Relaxed structures: Fm-3m NaF(100) on I41/amd GdVO4(110)

6 cells of NaF(100) on 2 of GdVO4(110), with [011] along [001]; the film is strained by +5.0% and −1.7% in the plane and −0.4% along its normal. The learned potential PET-MAD placed the film on the substrate, for up to three pairs of terminations. DFT then relaxed up to 6 Å on each side of the interface, with the rest of the substrate held and the rest of the film rigid, and the same atoms of each slab alone.

The interface (48 F, 16 Gd, 48 Na, 64 O and 16 V atoms), relaxed in r2SCAN+rVV10:
192
Lattice="3.3437 5.3591 0 -8.5894 5.3591 0 0 0 51.2" pbc="T T F"
O -1.327 1.228 6.81
O -1.287 4.131 6.803
O -3.95 6.587 6.81
O -3.91 9.49 6.803
V -1.312 2.681 7.673
V -3.935 8.04 7.673
Gd -5.609 5.36 7.901
Gd 0.358 5.36 7.901
O -2.749 2.307 8.62
O 0.118 3.055 8.63
O -5.372 7.666 8.62
O -2.505 8.414 8.63
O -4.009 4.939 9.375
O 1.958 4.939 9.375
O -7.209 5.785 9.37
O -1.242 5.785 9.37
Gd -4.295 2.68 10.234
Gd 1.672 2.68 10.234
V 0 0.001 10.286
V -2.623 5.36 10.286
O -0.196 1.412 11.207
O -2.422 3.944 11.201
O -2.819 6.771 11.207
O -5.045 9.303 11.201
O -5.412 3.936 11.834
O 0.555 3.936 11.834
O -5.798 6.781 11.832
O 0.168 6.781 11.832
Gd -1.311 2.68 12.76
V -5.606 5.359 12.76
V 0.36 5.359 12.76
Gd -3.934 8.039 12.76
O -6.974 4.925 13.69
O -1.007 4.925 13.69
O -4.239 5.793 13.69
O 1.728 5.793 13.69
O 0.304 2.246 14.36
O -2.927 3.113 14.36
O -2.319 7.605 14.36
O -5.55 8.473 14.36
Gd 0 0 15.291
V -4.295 2.68 15.291
V 1.672 2.68 15.291
Gd -2.623 5.359 15.291
O -4.506 4.098 16.221
O 1.46 4.098 16.221
O -6.706 6.62 16.221
O -0.74 6.62 16.221
O -1.1 1.261 16.891
O -1.523 4.099 16.891
O -3.723 6.62 16.891
O -4.146 9.458 16.891
V -1.311 2.68 17.822
Gd -5.606 5.359 17.822
Gd 0.36 5.359 17.822
V -3.934 8.039 17.822
O -2.679 2.246 18.752
O 0.056 3.113 18.752
O -5.302 7.605 18.752
O -2.567 8.473 18.752
O -3.99 4.925 19.422
O 1.976 4.925 19.422
O -7.222 5.793 19.422
O -1.255 5.793 19.422
V 0 0 20.353
Gd -4.295 2.68 20.353
Gd 1.672 2.68 20.353
V -2.623 5.359 20.353
O -0.203 1.416 21.281
O -2.418 3.942 21.278
O -2.826 6.772 21.277
O -5.041 9.304 21.274
O -5.397 3.94 21.965
O 0.579 3.948 21.962
O -5.815 6.774 21.958
O 0.148 6.767 21.955
Gd -1.31 2.68 22.876
V -5.61 5.359 22.892
V 0.361 5.36 22.886
Gd -3.937 8.038 22.884
O -6.981 4.944 23.813
O -1.008 4.923 23.808
O -4.245 5.778 23.82
O 1.722 5.801 23.818
O 0.219 2.269 24.532
O -2.857 3.106 24.506
O -2.393 7.567 24.492
O -5.495 8.51 24.477
Gd -0.025 0.061 25.384
Gd -2.605 5.302 25.378
V -0.965 8.023 25.364
V -6.903 8.05 25.374
O -6.721 6.627 26.244
O -4.487 4.077 26.251
O 1.577 4.09 26.309
O -0.823 6.613 26.274
F -0.532 0.617 27.6
F -2.135 4.803 27.614
Na 0.346 5.371 27.916
Na -1.345 2.699 28.383
Na -4.324 4.46 28.463
Na -6.949 6.303 28.467
Na -2.444 7.262 28.453
Na -5.487 8.852 28.451
F -3.268 9.404 28.543
F -4.663 6.715 28.552
F -3.52 2.238 28.687
F 0.829 3.157 28.692
F -1.343 2.7 30.762
Na 0.904 3.167 30.828
F -4.178 4.492 30.764
Na -1.909 4.922 30.813
F 0.331 5.379 30.789
Na 2.57 5.838 30.818
F -7.096 6.266 30.766
Na -4.785 6.726 30.769
F -2.505 7.129 30.76
Na -0.245 7.592 30.825
F -5.426 8.99 30.759
Na -3.145 9.392 30.764
Na -4.21 4.489 33.048
Na -7.066 6.271 33.05
F -4.802 6.725 33.045
F -3.132 9.395 33.044
F -0.749 0.472 33.061
F -3.609 2.256 33.074
Na -1.345 2.701 33.065
F 0.922 3.146 33.075
F -1.938 4.93 33.059
Na 0.328 5.381 33.067
Na -2.533 7.166 33.051
Na -5.4 8.954 33.051
Na -0.75 0.469 35.334
Na -3.613 2.256 35.334
F -1.346 2.702 35.334
Na 0.922 3.149 35.334
Na -6.476 4.042 35.334
F -4.209 4.488 35.334
Na -1.941 4.935 35.334
F 0.326 5.382 35.334
F -7.072 6.275 35.334
Na -4.804 6.721 35.334
F -2.537 7.168 35.334
F -5.4 8.954 35.334
F -0.75 0.469 37.598
F -3.613 2.256 37.598
Na -1.346 2.702 37.598
F 0.922 3.149 37.598
F -6.476 4.042 37.598
Na -4.209 4.488 37.598
F -1.941 4.935 37.598
Na 0.326 5.382 37.598
Na -7.072 6.275 37.598
F -4.804 6.721 37.598
Na -2.537 7.168 37.598
Na -5.4 8.954 37.598
Na -0.75 0.469 39.862
Na -3.613 2.256 39.862
F -1.346 2.702 39.862
Na 0.922 3.149 39.862
Na -6.476 4.042 39.862
F -4.209 4.488 39.862
Na -1.941 4.935 39.862
F 0.326 5.382 39.862
F -7.072 6.275 39.862
Na -4.804 6.721 39.862
F -2.537 7.168 39.862
F -5.4 8.954 39.862
F -0.744 0.473 42.138
F -3.607 2.26 42.138
Na -1.339 2.706 42.143
F 0.928 3.153 42.138
F -6.47 4.046 42.138
Na -4.202 4.493 42.143
F -1.935 4.939 42.138
Na 0.333 5.386 42.143
Na -7.066 6.279 42.143
F -4.798 6.726 42.138
Na -2.531 7.172 42.143
Na -5.394 8.959 42.143
Na -0.75 0.468 44.405
Na -3.613 2.254 44.405
F -1.345 2.701 44.437
Na 0.922 3.147 44.405
Na -6.476 4.04 44.405
F -4.208 4.487 44.437
Na -1.941 4.934 44.405
F 0.327 5.381 44.437
F -7.071 6.274 44.437
Na -4.804 6.72 44.405
F -2.536 7.167 44.437
F -5.399 8.954 44.437

The strained slab of Fm-3m NaF(100) alone (48 F and 48 Na atoms), relaxed in r2SCAN+rVV10:
96
Lattice="3.3437 5.3591 0 -8.5894 5.3591 0 0 0 30.24" pbc="T T F"
F -0.744 0.468 7.142
F -3.607 2.252 7.142
F 0.927 3.149 7.142
F -6.47 4.039 7.142
F -1.936 4.933 7.143
F -4.8 6.719 7.144
Na -1.343 2.699 7.173
Na -4.204 4.485 7.176
Na 0.328 5.378 7.17
Na -7.068 6.272 7.173
Na -2.531 7.164 7.174
Na -5.396 8.951 7.173
Na -0.745 0.467 9.438
Na -3.609 2.253 9.436
F -1.339 2.702 9.444
Na 0.928 3.147 9.438
Na -6.472 4.04 9.439
F -4.204 4.486 9.443
Na -1.937 4.932 9.439
F 0.333 5.381 9.444
F -7.065 6.275 9.443
Na -4.798 6.717 9.438
F -2.532 7.167 9.442
F -5.394 8.956 9.445
F -0.744 0.472 11.721
F -3.608 2.26 11.718
Na -1.342 2.706 11.72
F 0.927 3.152 11.721
F -6.471 4.043 11.72
Na -4.205 4.492 11.72
F -1.938 4.939 11.718
Na 0.331 5.385 11.72
Na -7.068 6.276 11.718
F -4.799 6.723 11.719
Na -2.532 7.17 11.719
Na -5.397 8.956 11.722
Na -0.746 0.468 13.995
Na -3.609 2.255 13.995
F -1.341 2.701 13.995
Na 0.926 3.148 13.995
Na -6.472 4.041 13.995
F -4.204 4.487 13.995
Na -1.937 4.934 13.995
F 0.331 5.381 13.995
F -7.067 6.274 13.995
Na -4.8 6.721 13.995
F -2.532 7.167 13.995
F -5.396 8.954 13.995
F -0.746 0.468 16.26
F -3.609 2.255 16.26
Na -1.341 2.701 16.26
F 0.926 3.148 16.26
F -6.472 4.041 16.26
Na -4.204 4.487 16.26
F -1.937 4.934 16.26
Na 0.331 5.381 16.26
Na -7.067 6.274 16.26
F -4.8 6.721 16.26
Na -2.532 7.167 16.26
Na -5.396 8.954 16.26
Na -0.746 0.468 18.524
Na -3.609 2.255 18.524
F -1.341 2.701 18.524
Na 0.926 3.148 18.524
Na -6.472 4.041 18.524
F -4.204 4.487 18.524
Na -1.937 4.934 18.524
F 0.331 5.381 18.524
F -7.067 6.274 18.524
Na -4.8 6.721 18.524
F -2.532 7.167 18.524
F -5.396 8.954 18.524
F -0.739 0.473 20.8
F -3.602 2.259 20.8
Na -1.335 2.705 20.804
F 0.933 3.152 20.8
F -6.466 4.045 20.8
Na -4.198 4.492 20.804
F -1.931 4.939 20.8
Na 0.337 5.385 20.804
Na -7.061 6.278 20.804
F -4.794 6.725 20.8
Na -2.526 7.171 20.804
Na -5.389 8.958 20.804
Na -0.745 0.467 23.067
Na -3.609 2.253 23.067
F -1.34 2.7 23.098
Na 0.926 3.146 23.067
Na -6.472 4.039 23.067
F -4.203 4.487 23.098
Na -1.937 4.933 23.067
F 0.332 5.38 23.098
F -7.066 6.273 23.098
Na -4.8 6.719 23.067
F -2.532 7.166 23.098
F -5.395 8.953 23.098
